Relaxed surfaces of VS2 (P-3m1)

Miller indices refer to the conventional cell with roughly a = 3.2 Å, c = 5.8 Å. A slab's termination, or an adsorbate's site, needn't be the most stable one. Unless it was free, the lattice is the bulk crystal's, which may come from another functional.

A (0001) slab (6 S and 3 V atoms, net moment 3 μB), relaxed in r2SCAN+rVV10:
9
Lattice="3.2569 0 0 -1.6285 2.8206 0 0 0 28.8945" pbc="T T F"
S 1.628 0.94 7.265
V 0 0 8.693
S 0 1.88 10.112
S 1.628 0.94 13.025
V 0 0 14.447
S 0 1.88 15.869
S 1.628 0.94 18.782
V 0 0 20.201
S 0 1.88 21.629
